Relaxed crystal structures

UAs (R-3m), relaxed in PBE:
{"group": "R-3m", "cell": {"a": 3.983, "c": 10.507}, "sites": [["U", "3a", 0, 0, 0], ["As", "3b", 0, 0, 0.5]]}

U3As4 (I-43d), relaxed in PBE:
{"group": "I-43d", "cell": {"a": 8.499}, "sites": [["U", "12a", 0.375, 0, 0.25], ["As", "16c", 0.0793, 0.0793, 0.0793]]}

UAs (Pm-3m), relaxed in PBE:
{"group": "Pm-3m", "cell": {"a": 3.512}, "sites": [["U", "1a", 0, 0, 0], ["As", "1b", 0.5, 0.5, 0.5]]}

UAs (P63/mmc), relaxed in PBE:
{"group": "P6_3/mmc", "cell": {"a": 4.208, "c": 6.54}, "sites": [["U", "2a", 0, 0, 0], ["As", "2c", "1/3", "2/3", 0.25]]}

U2As3 (Pnma), relaxed in PBE:
{"group": "Pbnm", "cell": {"a": 10.648, "b": 10.807, "c": 3.968}, "sites": [["U", "4c", 0.3186, 0.9917, 0.25], ["U", "4c", 0.5118, 0.3137, 0.25], ["As", "4c", 0.8673, 0.0554, 0.25], ["As", "4c", 0.5573, 0.8681, 0.25], ["As", "4c", 0.2158, 0.2321, 0.25]]}

U2As3 (P4/nmm), relaxed in PBE:
{"group": "P4/nmm", "origin": 2, "cell": {"a": 4.03, "c": 13.868}, "sites": [["As", "2a", 0.75, 0.25, 0], ["U", "2c", 0.25, 0.25, 0.1652], ["As", "2c", 0.25, 0.25, 0.3854], ["U", "2c", 0.25, 0.25, 0.5966], ["As", "2c", 0.25, 0.25, 0.7976]]}

U4As3 (I-43d), relaxed in PBE:
{"group": "I-43d", "cell": {"a": 8.559}, "sites": [["As", "12a", 0.375, 0, 0.25], ["U", "16c", 0.0769, 0.0769, 0.0769]]}

U3As4 (R-3m), relaxed in PBE:
{"group": "R-3m", "cell": {"a": 7.853, "c": 10.354}, "sites": [["U", "9d", 0.5, 0, 0.5], ["As", "3a", 0, 0, 0], ["As", "9e", 0.5, 0, 0]]}
